Relaxed structures: Fm-3m NdSb(100) on P4/mmm TiAlN2(001) [rock salt (100)]

2 cells of NdSb(100) on 5 of TiAlN2(001), with [010] along [120]; the film is strained by +2.4% and +2.4% in the plane and −0.4% along its normal. The learned potential PET-MAD placed the film on the substrate, for up to three pairs of terminations. DFT then relaxed up to 6 Å on each side of the interface, with the rest of the substrate held and the rest of the film rigid, and the same atoms of each slab alone.

The interface (15 Al, 30 N, 8 Nd, 8 Sb and 15 Ti atoms), relaxed in r2SCAN+rVV10:
76
Lattice="2.9234 5.8468 0 -5.8468 2.9234 0 0 0 38.4" pbc="T T F"
N -1.466 1.462 7.584
N -4.39 4.386 7.584
N -1.466 4.386 7.584
N 1.457 4.385 7.584
N -1.466 7.309 7.584
Al 0 0.003 7.671
Al -2.924 2.926 7.671
Al 0 2.926 7.671
Al -2.924 5.849 7.671
Al 0 5.849 7.671
N -0.001 0 9.749
Ti -1.462 1.462 9.743
N -2.924 2.923 9.749
N -0.001 2.923 9.749
Ti -4.386 4.385 9.743
Ti -1.462 4.385 9.743
Ti 1.461 4.385 9.743
N -2.924 5.846 9.749
N -0.001 5.846 9.749
Ti -1.462 7.308 9.743
Al 0 0 11.827
N -1.462 1.462 11.827
Al -2.923 2.923 11.827
Al 0 2.923 11.827
N -4.385 4.385 11.827
N -1.462 4.385 11.827
N 1.462 4.385 11.827
Al -2.923 5.847 11.827
Al 0 5.847 11.827
N -1.462 7.308 11.827
N -0.002 0.003 13.909
Ti -1.469 1.474 13.923
N -2.923 2.923 13.885
N 0.002 2.921 13.909
Ti -4.378 4.373 13.923
Ti -1.474 4.378 13.923
Ti 1.462 4.385 13.916
N -2.921 5.849 13.909
N -0.003 5.844 13.909
Ti -1.45 7.316 13.923
N -1.476 1.491 16.017
Al -5.808 2.936 16.021
Al -0.039 2.911 16.021
N -4.371 4.356 16.017
N -1.49 4.37 16.017
N 1.462 4.385 15.955
Al -2.911 5.808 16.021
Al -0.012 5.886 16.02
N -1.433 7.323 16.017
Al -2.923 2.924 16.101
Ti 1.461 4.385 17.934
N 0.002 2.959 17.973
N -2.959 5.849 17.974
N 0.036 5.845 17.972
N -2.926 8.734 17.974
Ti -1.422 1.46 18.227
Ti -4.424 4.386 18.227
Ti -1.46 4.425 18.227
Ti -1.462 7.269 18.227
N -2.923 2.923 18.295
Sb 0.005 1.462 20.91
Sb -1.454 5.844 20.91
Nd -2.919 2.922 21.038
Nd 1.47 4.383 21.218
Nd 0.008 1.46 24.171
Sb -2.915 2.921 24.187
Sb 1.47 4.383 24.207
Nd -1.453 5.845 24.171
Sb 0.006 1.459 27.323
Sb -1.456 5.844 27.323
Nd -2.911 2.922 27.35
Nd 1.474 4.383 27.35
Nd 0.007 1.463 30.481
Nd -1.455 5.848 30.481
Sb -2.917 2.922 30.644
Sb 1.468 4.383 30.644

The strained slab of Fm-3m NdSb(100) alone (8 Nd and 8 Sb atoms), relaxed in r2SCAN+rVV10:
16
Lattice="2.9234 5.8468 0 -5.8468 2.9234 0 0 0 23.04" pbc="T T F"
Sb 0.018 1.454 6.744
Sb -1.443 5.839 6.745
Nd -2.905 2.916 6.919
Nd 1.481 4.377 6.919
Nd 0.02 1.453 9.953
Sb -2.904 2.914 10.001
Sb 1.481 4.376 10.001
Nd -1.442 5.838 9.953
Sb 0.018 1.45 13.135
Sb -1.444 5.835 13.135
Nd -2.899 2.913 13.162
Nd 1.486 4.374 13.162
Nd 0.019 1.454 16.293
Nd -1.443 5.839 16.293
Sb -2.906 2.913 16.456
Sb 1.48 4.374 16.456

The interface (15 Al, 30 N, 8 Nd, 8 Sb and 15 Ti atoms), relaxed in r2SCAN+rVV10:
76
Lattice="2.9234 5.8468 0 -5.8468 2.9234 0 0 0 38.4" pbc="T T F"
Ti -1.467 1.46 7.642
N -2.929 2.923 7.592
N -0.005 2.923 7.592
Ti -4.39 4.384 7.642
Ti -1.467 4.384 7.642
Ti 1.457 4.384 7.642
N -2.929 5.846 7.592
N -0.005 5.846 7.592
N 2.918 5.846 7.592
Ti -1.467 7.307 7.642
Al 0 0 9.649
N -1.463 1.462 9.65
Al -2.923 2.924 9.649
Al 0 2.923 9.649
N -4.386 4.385 9.65
N -1.463 4.385 9.65
N 1.461 4.385 9.65
Al -2.923 5.847 9.649
Al 0 5.847 9.649
N -1.463 7.309 9.65
N 0 0 11.729
Ti -1.462 1.462 11.729
N -2.923 2.923 11.729
N 0 2.923 11.729
Ti -4.385 4.385 11.729
Ti -1.462 4.385 11.729
Ti 1.462 4.385 11.729
N -2.923 5.847 11.729
N 0 5.847 11.729
Ti -1.462 7.308 11.729
N -1.463 1.461 13.812
Al -5.842 2.926 13.827
Al -2.928 2.919 13.827
Al 0.006 2.919 13.849
N -4.383 4.387 13.826
N -1.462 4.391 13.809
N 1.464 4.381 13.811
Al -2.923 5.847 13.841
Al -0.005 5.851 13.848
N -1.462 7.305 13.83
N -0.003 0.003 15.882
Ti -1.465 1.458 15.947
N -2.919 2.921 15.887
N 0.006 2.927 15.887
Ti -1.514 4.375 15.924
Ti 1.52 4.404 15.928
N -2.923 5.846 15.931
N -0.004 5.843 15.901
Ti -4.39 4.327 15.973
Ti -1.455 7.36 15.981
Al -0.017 2.946 17.887
Al 0.023 5.815 17.927
N -1.458 1.47 18.019
N -1.433 4.396 17.963
N 1.44 4.364 17.974
Al -2.925 5.843 18.027
N -4.418 4.426 18.137
N -1.431 7.264 18.174
Al -2.863 2.94 18.33
Al 2.875 5.847 18.352
Sb -2.215 3.671 21.024
Sb 2.067 5.323 21.032
Nd -0.928 6.765 21.133
Nd 0.781 2.236 21.163
Sb 0.685 2.318 24.233
Nd -2.265 3.734 24.233
Nd 2.137 5.242 24.235
Sb -0.815 6.658 24.228
Nd 0.671 2.293 27.402
Sb -2.258 3.754 27.375
Sb 2.127 5.216 27.375
Nd -0.79 6.678 27.402
Nd -2.258 3.758 30.533
Nd 2.127 5.22 30.533
Sb 0.665 2.293 30.695
Sb -0.797 6.678 30.695
